Relaxed structures from a DFT study of gaseous CFCl2; name: dichlorofluoromethyl radical

They can include metastable forms and fragments. An ion may have rearranged or come apart. Learned potentials proposed many of the starting structures.

The neutral form of CFCl2 (1 C, 2 Cl and 1 F atoms, doublet), relaxed in ωB97X-D3(BJ):
4
pbc="F F F"
C 0.168 -0.04 -0.224
F -0.392 -1.215 -0.485
Cl -0.872 1.287 -0.5
Cl 1.096 -0.032 1.21

The cation of CFCl2 (1 C, 2 Cl and 1 F atoms, charge +1, singlet), relaxed in ωB97X-D3(BJ):
4
pbc="F F F"
C -0.02 -0.059 -0.021
F -0.408 -1.194 -0.42
Cl -0.775 1.256 -0.61
Cl 1.203 -0.003 1.051

The anion of CFCl2 (1 C, 2 Cl and 1 F atoms, charge -1, singlet), relaxed in ωB97X-D3(BJ):
4
pbc="F F F"
C -0.343 -0.215 0.444
F 0.511 -1.249 0.12
Cl 0.901 1.234 0.725
Cl -1.069 0.23 -1.289
